Relaxed crystal structures

SiAs2 (P-421m), relaxed in r2SCAN+rVV10:
{"group": "P-42_1m", "cell": {"a": 5.064, "c": 5.482}, "sites": [["Si", "2a", 0, 0, 0], ["As", "4e", 0.1719, 0.6719, 0.267]]}

MgSiAsP (Pmc21), relaxed in r2SCAN+rVV10:
{"group": "Pmc2_1", "cell": {"a": 3.839, "b": 7.159, "c": 6.423}, "sites": [["Mg", "2a", 0, 0.3225, 0], ["Si", "2b", 0.5, 0.8546, 0.0121], ["As", "2a", 0, 0.319, 0.4058], ["P", "2b", 0.5, 0.8638, 0.3635]]}

Si3As4Te3 (R3m), relaxed in r2SCAN+rVV10:
{"group": "R3m", "cell": {"a": 7.644, "c": 19.878}, "sites": [["Si", "9b", 0.1503, 0.8497, 0], ["As", "3a", 0, 0, 0.0687], ["As", "9b", 0.1071, 0.8929, 0.8831], ["Te", "9b", 0.5151, 0.4849, 0.0363]]}

SrSiAsP (I212121), relaxed in r2SCAN+rVV10:
{"group": "I2_12_12_1", "cell": {"a": 6.927, "b": 6.999, "c": 7.877}, "sites": [["Sr", "4c", 0, 0.25, 0.117], ["Si", "4c", 0, 0.25, 0.6175], ["As", "4a", 0.665, 0, 0.25], ["P", "4b", 0.25, 0.9079, 0]]}
